Relaxed structures: R-3m KNdS2(0001) on R-3c Al2O3(0001)

4 cells of KNdS2(0001) on 3 of Al2O3(0001), with [11-20] along [10-10]; the film is strained by −1.4% and −1.4% in the plane and +1.3% along its normal. The learned potential PET-MAD placed the film on the substrate, for up to three pairs of terminations. DFT then relaxed up to 6 Å on each side of the interface, with the rest of the substrate held and the rest of the film rigid, and the same atoms of each slab alone.

The interface (48 Al, 12 K, 12 Nd, 72 O and 24 S atoms), relaxed in r2SCAN+rVV10:
168
Lattice="0 8.2256 0 -7.1236 -4.1128 0 0 0 53.76" pbc="T T F"
Al -2.374 -1.37 7.408
Al -4.748 2.742 7.408
Al 0.001 2.742 7.408
O -6.32 -2.845 7.601
O -4.053 -1.332 7.6
O -6.249 0.062 7.601
O -1.5 0.062 7.601
O -3.945 1.268 7.601
O -6.427 2.781 7.6
O -1.678 2.781 7.6
O -3.874 4.175 7.601
O -1.571 5.381 7.601
Al -2.374 1.37 8.484
Al -4.749 5.483 8.484
Al 0 5.483 8.484
Al -4.749 0 8.747
Al 0 0 8.747
Al -2.374 4.112 8.747
O -5.489 -1.463 9.747
O -3.112 0.089 9.748
O -5.646 1.371 9.749
O -0.896 1.371 9.749
O -3.115 2.649 9.747
O -5.486 4.202 9.748
O -0.737 4.202 9.748
O -3.271 5.484 9.749
O -0.74 6.762 9.747
Al -4.749 2.741 10.622
Al 0 2.741 10.622
Al -2.374 6.854 10.622
Al -4.749 -2.742 11.079
Al -2.375 1.371 11.079
Al 0 5.484 11.079
O -6.396 -2.631 11.925
O -3.829 -1.371 11.925
O -6.396 -0.111 11.925
O -1.647 -0.111 11.925
O -4.022 1.482 11.925
O -6.203 2.742 11.925
O -1.454 2.742 11.925
O -4.022 4.001 11.925
O -1.647 5.595 11.925
Al -4.749 0 12.763
Al 0 0 12.763
Al -2.374 4.113 12.763
Al -2.374 -1.371 13.246
Al -4.749 2.742 13.246
Al 0 2.742 13.246
O -5.476 -1.259 14.084
O -3.295 0 14.084
O -5.476 1.26 14.084
O -0.727 1.259 14.084
O -3.102 2.853 14.084
O -5.669 4.113 14.084
O -0.92 4.113 14.084
O -3.102 5.372 14.084
O -0.727 6.966 14.084
Al -4.749 -2.742 14.922
Al -2.374 1.371 14.922
Al 0 5.484 14.922
Al -4.749 0 15.404
Al 0 0 15.404
Al -2.374 4.113 15.404
O -6.203 -2.742 16.242
O -4.022 -1.482 16.242
O -6.396 0.111 16.242
O -1.647 0.111 16.242
O -3.829 1.371 16.242
O -6.396 2.63 16.242
O -1.647 2.631 16.242
O -4.022 4.224 16.242
O -1.454 5.484 16.242
Al -2.374 -1.371 17.08
Al -4.749 2.742 17.08
Al 0 2.742 17.08
Al -4.749 -2.742 17.563
Al -2.374 1.371 17.563
Al 0 5.484 17.563
O -5.669 -1.371 18.401
O -3.102 -0.111 18.401
O -5.476 1.482 18.401
O -0.727 1.482 18.401
O -3.295 2.742 18.401
O -5.476 4.001 18.401
O -0.727 4.001 18.401
O -3.102 5.595 18.401
O -0.92 6.855 18.401
Al -4.718 0.002 19.266
Al -2.389 4.143 19.272
Al -0.016 8.198 19.256
Al -7.121 -1.372 19.581
Al -2.378 -1.369 19.738
Al -4.741 2.74 19.757
O -6.398 -2.75 20.633
O -4.018 -1.276 20.586
O -6.283 -0.055 20.63
O -1.47 -0.006 20.583
O -4.011 1.245 20.573
O -1.54 2.804 20.647
O -6.41 2.853 20.564
O -3.813 4.12 20.577
O -1.639 5.392 20.58
Al -4.716 5.478 21.639
Al -0.005 5.521 21.612
Al -2.401 1.345 21.667
Al -4.732 0.018 21.894
Al -7.111 4.075 21.869
Al -2.407 4.118 21.919
Al -0.027 2.737 22.086
O -5.51 -1.402 22.705
O -0.844 1.318 22.684
O -5.574 1.389 22.7
O -3.113 2.696 22.734
O -5.507 4.148 22.699
O -0.781 4.198 22.667
O -3.18 0.075 22.79
O -3.244 5.445 22.79
O -0.704 6.816 22.804
Al -2.37 6.855 23.13
Al -4.708 2.75 23.427
K -6.459 -2.982 24.768
K -6.581 0.407 24.771
S -4.987 2.804 25.897
S -1.568 0.827 26.61
S -1.614 4.907 26.617
S -5.134 -1.258 26.692
Nd -3.928 0.818 27.982
Nd -3.936 4.91 28.027
Nd -0.454 6.97 28.023
Nd -0.413 2.86 28.191
S -6.304 -3.374 29.63
S -2.767 -1.254 29.576
S -6.289 0.868 29.617
S -2.828 2.853 29.656
K -5.14 -1.254 31.737
K -1.578 0.802 31.737
K -5.14 2.859 31.737
K -1.578 4.915 31.737
S -3.953 0.803 33.86
S -0.392 2.86 33.86
S -3.953 4.916 33.86
S -0.392 6.973 33.86
Nd -6.328 -3.311 35.431
Nd -2.766 -1.254 35.431
Nd -6.328 0.802 35.431
Nd -2.766 2.858 35.431
S -5.14 -1.254 37.001
S -1.578 0.802 37.001
S -5.14 2.859 37.001
S -1.578 4.915 37.001
K -3.953 0.802 39.123
K -0.391 2.859 39.123
K -3.953 4.915 39.123
K -0.391 6.972 39.123
S -6.352 -3.308 41.208
S -2.742 -1.253 41.208
S -6.352 0.805 41.208
S -2.742 2.86 41.208
Nd -5.125 -1.255 42.794
Nd -5.125 2.858 42.794
Nd -1.594 0.8 42.863
Nd -1.594 4.913 42.863
S -3.968 0.803 44.415
S -3.968 4.916 44.415
S -0.369 2.858 44.469
S -0.369 6.971 44.469
K -6.3 -3.314 46.268
K -6.3 0.799 46.268

The strained slab of R-3m KNdS2(0001) alone (12 K, 12 Nd and 24 S atoms), relaxed in r2SCAN+rVV10:
48
Lattice="0 8.2256 0 -7.1236 -4.1128 0 0 0 35.84" pbc="T T F"
K -6.334 -3.312 7.176
K -6.335 0.799 7.176
S -5.13 -1.255 8.948
S -5.13 2.857 8.947
S -1.534 0.802 9
S -1.534 4.915 9.001
Nd -3.902 0.8 10.505
Nd -3.903 4.913 10.506
Nd -0.382 2.857 10.57
Nd -0.382 6.97 10.57
S -6.275 -3.313 12.107
S -2.763 -1.257 12.096
S -6.275 0.8 12.107
S -2.763 2.855 12.096
K -5.112 -1.257 14.227
K -1.55 0.8 14.227
K -5.112 2.856 14.227
K -1.55 4.912 14.227
S -3.925 0.801 16.35
S -0.363 2.857 16.35
S -3.925 4.913 16.35
S -0.363 6.97 16.35
Nd -6.3 -3.314 17.921
Nd -2.738 -1.257 17.921
Nd -6.3 0.799 17.921
Nd -2.738 2.855 17.921
S -5.112 -1.257 19.491
S -1.55 0.799 19.491
S -5.112 2.856 19.491
S -1.55 4.912 19.491
K -3.925 0.8 21.612
K -0.363 2.856 21.612
K -3.925 4.912 21.612
K -0.363 6.969 21.612
S -6.324 -3.311 23.697
S -2.714 -1.256 23.698
S -6.324 0.802 23.697
S -2.714 2.857 23.698
Nd -5.097 -1.258 25.283
Nd -5.097 2.855 25.283
Nd -1.566 0.797 25.353
Nd -1.566 4.91 25.353
S -3.939 0.801 26.904
S -3.939 4.913 26.904
S -0.341 2.855 26.959
S -0.341 6.968 26.959
K -6.272 -3.317 28.757
K -6.272 0.796 28.757
